Relaxed structures: amorphous SiO2/HfO2 with an oxide layer of 75% Tb and 25% Po

Each slab has the added oxide between SiO2 below and HfO2 above. Learned potentials melted, quenched and relaxed it. DFT then relaxed only its middle, for up to 12 steps.

A slab (Hf24O109Po2Si24Tb6), relaxed in r2SCAN:
165
Lattice="10.5 0 0 0 10.5 0 0 0 29" pbc="T T F"
O 3.696 0.195 5.078
O 1.957 2.213 5.116
O 0.95 10.071 5.165
O 6.264 9.827 5.278
Si 2.177 0.62 5.538
O 6.562 4.452 5.546
O 9.173 5.46 5.542
O 7.103 7.134 5.451
O 8.821 9.131 5.461
O 1.336 4.87 5.632
O 0.394 7.495 5.793
Si 5.102 0.3 5.934
O 3.919 3.954 5.89
Si 7.304 8.705 5.906
Si 10.387 9.056 5.949
Si 2.313 3.588 5.982
Si 7.601 5.665 5.988
O 5.554 1.892 6.054
Si 0.138 5.901 6.143
Si 5.445 3.518 6.348
O 2.238 0.575 7.146
O 4.855 10.169 7.419
O 2.057 3.175 7.529
O 6.982 8.707 7.519
O 10.259 9.547 7.492
O 7.612 5.646 7.611
O 0.058 5.784 7.757
O 5.776 3.847 7.938
Si 1.889 1.726 8.214
O 4.657 7.613 8.324
Si 5.565 8.991 8.284
O 0.335 1.472 8.61
Si 6.919 4.729 8.742
O 2.034 7.179 8.764
Si 10.296 10.442 8.82
Si 0.787 6.184 9.099
O 8.236 3.886 9.28
O 8.721 0.098 9.401
Si 3.528 7.21 9.426
O 6.064 9.707 9.633
O 2.643 1.782 9.655
O 1.297 4.865 9.893
O 6.407 5.552 10.025
O 3.746 5.72 10.019
O 10.194 6.846 10.033
O 0.581 9.715 10.018
O 8.061 8.184 10.242
Si 7.571 9.714 10.21
O 3.611 8.349 10.547
Po 9.155 2.631 10.638
O 7.261 1.982 10.806
O 4.745 2.345 10.999
Si 2.509 5.192 10.953
Si 9.116 7.308 11.087
Si 3.13 2.229 11.174
Si 6.704 5.632 11.637
O 2.802 3.793 11.668
Si 0.388 9.663 11.652
Si 6.117 2.565 11.787
O 8.329 6.087 11.823
O 7.31 10.108 11.773
O 2.126 6.353 11.959
Si 3.409 8.932 12.031
O 9.917 8.321 12.111
O 4.513 10.145 12.066
O 10.019 0.354 12.246
O 6.459 4.088 12.223
O 1.859 9.379 12.215
O 2.468 1.511 12.411
O 9.276 3.488 12.363
O 5.847 6.689 12.405
Si 5.961 10.361 12.713
O 6.078 1.504 13.065
O 3.674 8.099 13.375
O 6.325 9.405 13.93
Tb 8.661 9.767 13.876
O 0.984 4.995 14.004
Hf 2.224 6.574 13.981
Tb 2.023 2.97 14.148
Tb 9.297 4.613 14.292
Tb 5.608 7.15 14.52
O 3.817 5.928 14.792
O 7.402 5.83 14.927
O 1.185 7.983 15.012
O 3.884 1.459 15.148
O 7.928 0.746 15.184
O 0.175 2.752 15.325
Po 3.234 10.037 15.26
O 10.432 10.328 15.384
O 8.982 8.29 15.531
Tb 6.121 1.982 15.613
O 8.108 3.213 15.751
Si 0.02 8.729 15.866
O 2.45 3.924 16.067
O 4.78 9.011 16.176
Hf 9.388 1.436 16.338
O 5.583 4.042 16.401
O 9.675 5.217 16.524
Hf 7.454 4.86 16.72
O 2.159 10.098 16.879
Hf 0.697 4.111 17.076
Hf 3.885 3.943 17.488
O 0.158 8.358 17.453
O 6.605 1.69 17.623
O 6.561 7.064 17.684
O 10.298 2.574 17.922
O 9.227 0.215 18.034
O 3.422 2.162 17.962
O 3.272 7.387 17.967
Tb 8.409 8.51 18.086
Hf 5.028 8.509 18.201
O 2.083 4.839 18.436
Hf 1.837 8.813 18.528
O 7.605 4.679 18.683
O 6.597 9.663 18.815
O 3.717 9.806 19.005
O 4.727 4.978 19.057
Hf 6.656 1.096 19.441
Hf 10.222 1.302 19.547
O 1.204 10.393 19.515
Hf 3.048 1.134 19.598
Hf 3.115 6.145 19.602
Hf 6.657 6.069 19.618
O 8.162 7.397 19.925
O 4.928 7.377 20.002
O 1.602 7.482 20.018
O 4.921 1.88 20.093
O 8.366 1.946 20.079
O 1.424 2.312 20.095
O 3.137 0.904 21.712
O 6.642 0.904 21.712
O 10.14 0.903 21.713
O 3.145 6.154 21.712
O 6.646 6.154 21.709
O 10.142 6.153 21.711
O 3.146 3.431 21.912
O 6.648 3.432 21.909
O 10.145 3.432 21.911
O 3.145 8.683 21.907
O 6.643 8.682 21.904
O 10.145 8.681 21.907
Hf 1.394 2.32 22.198
Hf 4.897 2.321 22.197
Hf 8.395 2.319 22.198
Hf 1.395 7.57 22.194
Hf 4.894 7.57 22.192
Hf 8.394 7.57 22.192
Hf 3.146 4.905 23.299
Hf 6.648 4.909 23.297
Hf 10.145 4.905 23.299
Hf 3.143 10.157 23.297
Hf 6.643 10.154 23.296
Hf 10.143 10.156 23.297
O 1.392 0.951 23.671
O 4.891 0.952 23.669
O 8.393 0.952 23.673
O 1.394 3.759 23.726
O 4.898 3.762 23.723
O 8.396 3.763 23.723
O 1.396 6.201 23.667
O 4.897 6.202 23.666
O 8.394 6.205 23.67
O 1.394 9.01 23.719
O 4.894 9.01 23.72
O 8.392 9.011 23.716

A slab (Hf24O109Po2Si24Tb6), relaxed in r2SCAN:
165
Lattice="10.5 0 0 0 10.5 0 0 0 29" pbc="T T F"
O 6.327 1.685 5.146
O 8.274 3.358 5.065
O 5.627 4.313 5.38
O 10.084 5.055 5.474
O 4.597 10.316 5.506
O 1.891 0.118 5.605
Si 6.782 3.162 5.637
O 0.167 2.249 5.779
Si 9.652 3.538 5.921
O 1.067 7.062 5.927
O 9.02 7.674 5.946
O 9.786 10.264 5.906
O 7.184 9.766 6.008
Si 5.993 0.391 6.074
O 3.271 8.268 6.146
O 3.303 5.57 6.221
Si 3.222 9.884 6.226
Si 0.534 0.724 6.309
Si 10.114 6.482 6.284
Si 8.67 9.215 6.437
Si 4.653 4.762 6.646
Si 2.508 6.942 6.638
O 6.888 3.154 7.265
O 4.352 3.371 7.483
O 9.363 3.619 7.504
O 5.704 0.952 7.598
O 5.41 5.811 7.612
O 3.261 10.345 7.779
O 0.81 0.624 7.938
O 9.987 6.098 7.876
Si 5.638 2.513 8.071
O 8.748 9.251 8.058
O 2.224 7.022 8.231
Si 9.175 4.836 8.543
O 6.569 7.898 8.556
Si 2.168 0.381 8.828
O 7.698 5.417 8.807
Si 6.348 6.304 8.812
Si 7.659 8.936 9.267
O 2.841 1.675 9.451
O 6.109 2.407 9.612
O 6.781 10.267 9.633
Si 2.216 7.712 9.707
O 1.89 9.617 9.92
O 9.777 4.413 9.96
Si 7.123 1.247 10.209
O 3.742 7.731 10.152
O 8.692 1.442 10.295
O 5.641 6.024 10.265
O 1.15 7.176 10.744
O 8.277 8.458 10.687
O 2.427 3.899 10.847
Si 2.752 2.381 10.918
Si 4.638 6.869 11.226
Si 9.405 4.351 11.536
O 1.652 1.288 11.576
Si 1.736 10.131 11.629
O 4.103 2.067 11.713
O 6.577 1.132 11.776
O 8.048 3.599 11.938
O 0.221 9.875 12.061
Tb 9.774 1.47 12.161
O 0.102 3.479 12.229
Tb 1.538 5.339 12.185
O 9.627 5.79 12.206
O 5.402 7.903 12.186
O 3.623 6.177 12.295
Tb 9.698 7.941 12.324
O 2.936 9.494 12.376
Si 5.395 1.933 12.619
Tb 6.517 9.521 12.886
O 5.833 3.341 13.232
O 1.179 7.227 13.604
O 5.201 0.771 13.708
Tb 3.515 8.014 13.841
O 8.377 8.955 13.874
O 8.68 1.238 14.055
Po 7.686 3.712 14.122
O 1.348 4.902 14.695
O 6.678 5.361 14.662
O 5.34 8.958 14.732
Si 1.152 6.515 15.076
O 2.788 9.81 15.29
Hf 8.748 10.299 15.382
O 0.683 2.483 15.62
O 6.544 2.851 15.638
O 3.374 3.638 15.563
O 0.162 9.798 15.653
Po 4.868 0.181 15.758
Si 1.755 3.678 15.766
Hf 5.173 4.589 15.809
O 2.558 7.024 15.757
O 10.335 6.682 15.922
O 6.899 0.286 16.13
Si 1.587 10.044 16.324
O 4.994 6.462 16.527
O 1.67 0.82 17.346
O 8.968 0.907 17.251
O 1.424 3.954 17.387
Hf 6.998 2.052 17.53
O 5.028 9.137 17.549
O 8.749 3.377 17.646
O 5.666 3.931 17.591
O 8.469 8.735 17.563
O 1.796 8.917 17.553
Hf 0.018 2.216 17.686
Hf 3.547 7.537 17.654
O 5.137 1.325 17.781
Tb 10.461 7.496 17.912
Hf 6.673 7.704 17.992
O 7.569 6.037 18.466
O 2.144 6.464 18.476
O 4.994 6.733 18.961
Hf 8.776 10.146 19.139
O 7.11 0.793 19.227
Hf 8.716 4.605 19.235
O 10.478 0.833 19.262
Hf 1.59 4.768 19.258
Hf 5.258 4.802 19.302
O 10.283 5.856 19.26
Hf 1.803 10.255 19.303
Hf 5.046 10.442 19.275
O 3.348 0.89 19.646
O 0.031 3.383 19.613
O 3.426 8.837 19.611
O 3.468 3.991 19.655
O 6.89 8.74 19.667
O 10.419 8.85 19.705
O 6.935 3.627 19.771
O 1.698 4.728 21.37
O 5.199 4.732 21.371
O 8.69 4.732 21.372
O 1.698 9.976 21.365
O 5.199 9.98 21.367
O 8.689 9.981 21.366
O 1.701 2.201 21.561
O 5.203 2.204 21.566
O 8.7 2.205 21.564
O 1.7 7.45 21.563
O 5.2 7.453 21.567
O 8.699 7.454 21.564
Hf 3.452 8.566 21.849
Hf 10.451 8.565 21.848
Hf 3.451 3.317 21.852
Hf 6.95 3.321 21.855
Hf 10.451 3.316 21.852
Hf 6.95 8.57 21.852
Hf 1.701 0.729 22.948
Hf 5.201 0.731 22.952
Hf 8.699 0.732 22.951
Hf 1.7 5.98 22.953
Hf 5.201 5.981 22.956
Hf 8.699 5.982 22.956
O 3.45 4.686 23.326
O 6.948 4.688 23.334
O 10.449 4.686 23.323
O 3.45 9.935 23.32
O 6.949 9.937 23.328
O 10.448 9.935 23.318
O 3.45 1.876 23.378
O 6.952 1.878 23.379
O 10.452 1.877 23.377
O 3.45 7.128 23.38
O 6.952 7.129 23.381
O 10.451 7.128 23.378

A slab (Hf24O109Po2Si24Tb6), relaxed in r2SCAN:
165
Lattice="10.5 0 0 0 10.5 0 0 0 30" pbc="T T F"
O 10.432 10.447 5.397
O 2.629 0.649 5.497
O 0.204 5.222 5.495
O 7.85 9.579 5.52
O 2.8 4.302 5.614
O 0.784 2.546 5.675
O 5.471 4.987 5.726
O 8.093 5.905 5.686
O 9.876 7.841 5.848
O 6.049 7.687 5.879
O 5.212 10.276 5.894
Si 1.084 0.961 5.978
Si 1.238 4.073 6.076
Si 9.383 9.387 6.09
O 4.524 2.376 6.21
Si 6.55 6.152 6.193
Si 9.622 6.257 6.195
Si 4.257 4.004 6.309
Si 6.425 9.243 6.278
Si 4.026 0.804 6.366
O 1.032 0.646 7.566
O 1.184 4.244 7.688
O 9.28 9.691 7.695
O 6.723 6.075 7.787
O 9.85 6.064 7.814
O 3.598 0.367 7.899
O 4.113 4.438 7.867
O 6.734 9.429 7.88
Si 8.024 10.09 8.643
Si 2.177 0.593 8.688
O 7.815 1.216 8.734
Si 0.467 5.274 8.708
O 5.628 2.714 9.013
Si 4.69 4.015 9.314
O 2.057 2.011 9.434
Si 6.647 6.247 9.392
Si 6.928 2.111 9.732
O 1.403 6.118 9.676
O 10.108 4.322 9.766
O 2.101 9.937 9.829
O 5.602 5.159 9.945
O 8.076 5.892 10.042
O 6.22 7.665 9.999
O 8.201 9.638 10.168
O 7.792 3.268 10.535
O 3.675 3.619 10.498
Si 8.795 4.594 10.635
Si 2.823 2.295 10.828
O 6.491 1.115 10.944
O 4.312 8.992 10.979
O 3.692 0.981 11.204
Si 3.075 9.971 11.155
Si 1.821 6.212 11.272
O 3.385 6.329 11.372
Si 5.609 8.168 11.415
Si 7.521 10.407 11.432
O 0.993 7.476 11.896
O 1.805 2.453 12.039
O 8.969 4.766 12.243
O 6.623 9.294 12.179
O 8.548 0.753 12.285
O 1.376 4.961 12.267
O 2.261 9.648 12.508
O 5.58 7.153 12.627
Tb 7.238 2.775 12.999
Si 1.522 3.605 13.165
Si 1.649 8.261 13.188
O 5.207 3.474 13.254
Tb 4.035 5.698 13.371
Si 8.795 5.542 13.725
O 8.353 7.09 13.689
Po 10.186 0.492 13.853
O 0.238 3.033 13.916
O 2.642 7.333 14.003
O 2.797 3.756 14.172
O 0.456 8.852 14.152
O 7.614 4.576 14.323
O 6.261 1.364 14.434
Tb 6.543 8.137 14.509
O 8.667 1.836 14.604
Hf 4.44 2.503 14.842
O 9.983 5.502 14.844
O 8.609 9.929 14.798
O 5.337 6.407 15.068
O 3.481 0.648 15.158
Si 7.495 0.686 15.36
Tb 9.724 7.63 15.633
O 0.495 0.907 15.707
Tb 9.883 3.228 15.985
O 6.55 9.943 16.042
O 5.402 3.555 16.143
Hf 6.518 5.184 16.062
O 7.614 7.067 16.397
Po 2.286 0.523 16.748
O 7.844 1.389 16.823
O 2.844 2.495 16.891
O 8.125 4.141 16.987
O 0.361 7.846 17.459
O 0.371 2.257 17.911
O 0.608 5.051 17.938
O 3.209 5.244 17.998
O 5.974 5.598 18.009
O 2.81 8.706 17.951
O 5.606 1.634 18.096
Hf 6.809 10.454 18.069
O 5.595 8.742 18.243
Hf 2.046 6.9 18.279
Hf 7.237 2.957 18.353
Hf 2.018 3.613 18.361
O 8.202 9.046 18.386
Hf 7.053 7.294 18.462
O 8.111 1.219 19.235
O 3.298 0.453 19.26
O 8.735 6.678 19.355
Tb 10.045 8.628 19.383
Hf 4.101 9.043 19.512
O 8.762 3.592 19.574
Hf 9.942 5.179 19.635
Hf 4.676 5.302 19.634
Hf 9.966 1.806 19.661
O 3.512 7.06 19.744
Hf 4.606 1.858 19.822
O 3.392 3.487 19.833
O 5.933 3.556 19.778
O 0.85 6.848 19.985
O 5.816 0.044 20.115
O 0.393 0.052 20.129
O 0.791 3.46 20.117
O 6.152 6.863 20.264
O 4.59 8.859 21.579
O 4.698 5.349 21.739
O 10.031 5.255 21.716
O 9.986 1.757 21.801
O 9.976 8.592 21.783
O 4.813 1.755 21.907
O 2.079 5.259 21.909
O 2.001 8.721 21.85
O 2.018 1.603 21.995
Hf 1.178 3.467 22.137
Hf 6.005 10.416 22.143
O 7.273 4.96 22.199
Hf 0.972 6.921 22.156
Hf 0.89 10.417 22.22
Hf 6.214 6.786 22.326
O 7.249 8.811 22.37
O 7.324 1.327 22.795
Hf 6.126 3.264 23.285
Hf 3.488 8.694 23.264
Hf 8.852 5.145 23.383
Hf 3.608 5.395 23.418
Hf 8.91 8.486 23.421
Hf 3.54 1.508 23.517
Hf 9.085 1.808 23.516
O 2.765 3.472 23.587
O 10.349 3.471 23.663
O 10.158 6.897 23.725
O 4.837 7.224 23.701
O 4.784 10.231 23.713
O 7.718 6.837 23.844
O 2.345 7.012 23.754
O 2.234 10.354 23.826
O 9.757 10.382 23.869
O 7.936 3.417 24.225
O 5.297 4.75 24.205
O 5.066 2.198 24.525

A slab (Hf24O109Po2Si24Tb6), relaxed in r2SCAN:
165
Lattice="10.5 0 0 0 10.5 0 0 0 29" pbc="T T F"
O 8.019 7.15 5.045
O 6.321 9.27 5.151
O 5.318 6.712 5.297
O 4.869 4.063 5.438
O 8.17 0.663 5.501
Si 6.573 7.713 5.623
O 5.598 1.404 5.673
O 0.346 6.641 5.693
Si 6.651 0.181 5.938
O 3.066 2.214 5.851
O 2.818 5.676 5.944
Si 4.449 5.534 6.038
O 0.367 1.914 6.089
Si 9.285 6.987 6.084
Si 4.62 2.615 6.17
O 8.524 3.012 6.27
Si 9.27 1.555 6.366
O 1.88 10.378 6.416
Si 1.857 1.486 6.648
Si 1.638 6.504 6.694
O 9.398 8.479 6.736
O 8.886 5.684 6.966
O 2.342 7.92 7.014
O 6.735 7.722 7.243
Si 8.494 4.187 7.383
O 6.513 10.289 7.536
O 4.791 5.529 7.633
Si 1.972 9.331 7.649
O 9.37 0.597 7.689
O 4.869 2.918 7.772
Si 9.541 9.507 7.992
O 7.057 4.287 8.083
O 2.27 1.735 8.236
O 1.124 5.967 8.161
O 9.59 3.572 8.411
Si 5.484 4.293 8.428
Si 6.81 8.898 8.353
O 0.569 9.319 8.486
O 3.149 9.835 8.641
O 8.346 9.001 9.023
Si 2.993 0.792 9.395
O 5.749 8.765 9.53
Si 1.192 5.852 9.776
O 4.406 1.408 9.923
Si 10.235 3.272 9.854
O 5.01 4.039 9.947
O 0.032 1.723 10.034
O 1.023 4.232 10.065
O 2.715 6.158 10.271
O 6.915 2.437 10.521
Si 5.274 2.564 10.637
O 0.091 6.701 10.561
O 2.128 0.542 10.723
O 9.29 3.606 11.132
Si 5.515 8.604 11.122
Si 0.646 0.89 11.312
O 7.217 4.993 11.271
Si 7.743 3.479 11.487
O 6.703 7.509 11.515
O 4.026 8.066 11.467
Tb 9.31 8.175 11.561
O 10.213 10.115 11.58
Si 3.419 6.558 11.672
O 5.774 9.957 11.934
O 4.784 5.739 12.026
O 5.005 2.647 12.241
Si 6.383 6.018 12.185
O 0.839 1.851 12.632
O 2.419 6.236 12.906
O 7.505 2.974 13.013
Po 1.344 4.316 12.988
O 3.706 0.181 13.504
Si 6.022 2.485 13.528
Si 5.209 10.183 13.498
O 8.951 7.87 13.579
O 6.725 5.946 13.717
O 6.18 0.94 13.997
O 2.621 3.428 14.235
O 5.422 8.825 14.306
O 0.034 4.582 14.376
Tb 2.118 1.111 14.477
Po 9.392 0.691 14.597
O 0.527 10.123 14.572
O 5.553 3.393 14.765
Tb 5.224 6.816 14.949
Hf 8.617 7.869 15.502
O 8.453 9.85 15.706
Hf 3.959 3.679 15.875
O 10.241 1.915 15.99
O 3.615 5.639 15.989
O 3.155 1.873 16.244
O 9.974 6.705 16.282
O 6.871 7.118 16.267
Tb 10.191 4.408 16.549
O 4.752 3.32 17.724
O 8.708 3.103 17.847
O 1.319 3.033 17.919
O 1.138 5.509 17.988
Tb 2.999 6.778 18
O 1.304 8.198 18.009
O 8.558 8.225 18.004
O 1.462 0.461 18.122
O 4.837 0.547 18.088
O 8.55 0.491 18.123
O 8.555 5.606 18.13
Tb 6.732 1.77 18.162
O 5.122 6.006 18.19
Hf 3.112 1.718 18.306
Hf 6.931 6.88 18.344
Hf 10.225 1.671 18.352
Hf 10.208 7.063 18.442
O 3.424 8.539 19.33
O 6.509 8.534 19.401
Hf 1.421 4.282 19.643
Hf 4.931 4.473 19.559
Hf 1.494 9.537 19.56
Hf 8.463 9.64 19.575
O 3.219 3.187 19.735
O 6.65 3.3 19.657
Hf 8.48 4.269 19.655
Hf 4.929 9.795 19.665
O 10.202 3.12 19.892
O 10.191 8.481 19.93
O 10.225 0.461 20.048
O 3.112 5.688 19.971
O 3.159 0.486 20.089
O 6.738 0.492 20.064
O 10.22 5.713 20.1
O 6.809 5.757 20.096
O 1.455 4.571 21.735
O 4.951 4.573 21.737
O 8.46 4.575 21.737
O 1.45 9.822 21.729
O 4.96 9.823 21.73
O 8.455 9.825 21.73
O 1.459 1.85 21.918
O 4.954 1.851 21.923
O 8.456 1.85 21.923
O 1.456 7.097 21.927
O 4.955 7.099 21.925
O 8.454 7.099 21.925
Hf 3.205 0.733 22.208
Hf 6.705 0.734 22.211
Hf 10.207 0.731 22.21
Hf 3.205 5.98 22.22
Hf 6.704 5.983 22.217
Hf 10.205 5.981 22.22
Hf 1.458 3.315 23.316
Hf 4.954 3.316 23.318
Hf 8.458 3.316 23.316
Hf 1.455 8.566 23.314
Hf 4.956 8.568 23.314
Hf 8.455 8.57 23.314
O 3.205 2.163 23.743
O 6.705 2.169 23.739
O 10.209 2.166 23.736
O 3.201 4.606 23.693
O 6.705 4.609 23.688
O 10.21 4.609 23.694
O 3.207 7.417 23.746
O 6.704 7.42 23.743
O 10.203 7.419 23.742
O 3.203 9.857 23.676
O 6.707 9.863 23.686
O 10.204 9.861 23.685

A slab (Hf24O109Po2Si24Tb6), relaxed in r2SCAN:
165
Lattice="10.5 0 0 0 10.5 0 0 0 29" pbc="T T F"
O 5.676 0.878 5.006
O 5.989 3.707 5.138
O 4.788 8.552 5.222
O 7.83 5.786 5.413
O 5.156 6.067 5.768
Si 5.198 10.013 5.825
Si 5.959 2.256 5.888
Si 6.423 5.077 5.914
O -0.001 6.681 5.861
O 2.629 6.923 5.9
Si 4.192 7.309 6.128
O 2.158 2.069 6.282
O 1.403 4.589 6.277
Si 8.938 6.659 6.268
O 8.448 8.192 6.261
O 8.978 0.225 6.496
O 7.445 2.252 6.511
O 3.774 10.405 6.494
Si 1.363 6.176 6.601
O 10.113 2.678 6.804
O 6.44 9.789 6.846
O 4.737 2.256 6.988
Si 1.163 3.161 6.964
Si 3.377 1.341 7.078
Si 8.837 1.728 7.108
Si 8.029 9.513 7.054
O 6.666 4.734 7.508
O 4.245 7.67 7.725
O 8.926 6.031 7.779
O 1.363 6.406 8.228
O 6.693 7.176 8.349
O 1.645 3.34 8.519
Si 7.486 5.762 8.462
O 2.813 1.052 8.575
O 8.643 1.626 8.716
O 8.263 9.516 8.664
Si 5.213 7.354 8.966
O 5.255 8.898 9.54
Si 8.4 0.296 9.666
O 7.528 5.179 9.934
Si 2.002 3.673 10.019
O 3.345 4.548 10.036
Si 2.832 0.888 10.161
O 5.006 6.354 10.2
Tb 0.929 6.767 10.283
O 6.968 0.342 10.443
O 4.346 0.63 10.638
Si 5.552 10.04 10.605
O 1.794 10.207 10.616
O 9.636 0.123 10.732
O 2.264 2.272 10.81
O 0.87 4.557 10.765
O 9.425 6.67 11.066
Si 3.926 5.571 11.15
Si 8.289 5.568 11.296
O 2.81 6.717 11.541
Si 0.467 10.198 11.602
O 8.692 4.056 11.856
O 5.468 9.258 12.002
O 0.402 8.704 12.218
O 4.344 4.765 12.48
O 7.467 6.118 12.571
O 0.752 0.841 12.752
Po 0.053 3.741 12.816
O 0.106 5.583 13.454
Tb 9.303 7.502 13.54
Po 3.053 8.047 13.5
O 7.637 8.829 13.499
Si 6.113 9.207 13.484
O 3.141 0.474 13.882
O 2.052 2.922 13.947
Tb 7.431 4.335 13.85
Si 1.726 1.304 14.002
O 5.791 0.208 14.074
O 5.063 8.064 14.135
O 9.224 3.107 14.399
Hf 3.812 4.269 14.444
O 2.985 6.276 14.453
Si 4.488 0.848 14.779
O 4.61 2.431 14.905
O 5.638 4.901 14.877
O 8.252 5.939 15.155
O 0.927 0.935 15.347
O 2.174 8.525 15.288
O 9.577 8.944 15.681
Tb 6.2 6.646 16.023
O 6.52 8.943 16.06
O 4.282 0.045 16.196
Tb 9.739 2.09 16.327
O 3.416 4.849 16.413
O 0.577 6.563 16.391
Hf 2.522 6.798 16.563
O 0.259 3.906 16.849
Hf 9.414 5.581 16.81
Tb 0.895 9.634 16.806
O 4.415 7.903 16.893
Si 5.149 9.352 16.9
Hf 8.27 9.139 17.07
O 8.562 0.594 17.447
O 8.162 3.882 17.429
O 8.239 7.087 17.581
O 5.692 5.703 17.922
O 0.607 1.114 18.083
O 2.093 8.269 18.052
O 5.861 9.949 18.22
Hf 4.309 4.249 18.271
O 2.799 2.918 18.452
O 5.887 2.883 18.596
Hf 1.111 4.162 18.576
O 2.474 5.721 18.575
O 9.638 9.074 18.636
Si 7.448 3.548 18.861
O 10.107 5.55 18.86
Hf 9.439 0.551 19.472
O 8.054 2.197 19.536
Hf 6.05 0.928 19.581
Hf 2.091 1.392 19.708
Hf 9.388 7.253 19.724
O 4.056 0.704 19.835
Hf 5.907 6.566 19.784
Hf 2.461 7.384 19.816
O 7.404 4.762 19.947
O 4.381 7.819 20.017
O 0.774 2.975 20.101
O 4.411 4.897 20.12
O 7.649 10.281 20.148
O 7.514 7.59 20.166
O 0.759 10.428 20.217
O 0.658 7.653 20.483
O 2.428 0.868 21.754
O 5.928 0.871 21.754
O 9.42 0.873 21.755
O 2.429 6.117 21.753
O 5.926 6.121 21.753
O 9.42 6.121 21.753
O 2.432 3.592 21.945
O 2.433 8.842 21.946
O 5.933 3.594 21.951
O 9.432 3.596 21.951
O 5.933 8.845 21.951
O 9.431 8.846 21.951
Hf 0.682 4.708 22.237
Hf 4.182 4.709 22.237
Hf 7.681 4.712 22.24
Hf 0.683 9.958 22.238
Hf 4.183 9.959 22.239
Hf 7.681 9.962 22.242
Hf 2.432 2.122 23.337
Hf 5.932 2.124 23.34
Hf 9.431 2.126 23.34
Hf 2.433 7.372 23.336
Hf 5.932 7.372 23.339
Hf 9.431 7.375 23.339
O 0.679 0.829 23.707
O 4.183 0.829 23.71
O 7.677 0.832 23.715
O 0.679 6.079 23.705
O 4.182 6.078 23.709
O 7.677 6.081 23.712
O 0.685 3.27 23.764
O 4.18 3.271 23.764
O 7.683 3.274 23.766
O 0.685 8.52 23.763
O 4.182 8.52 23.765
O 7.683 8.523 23.766
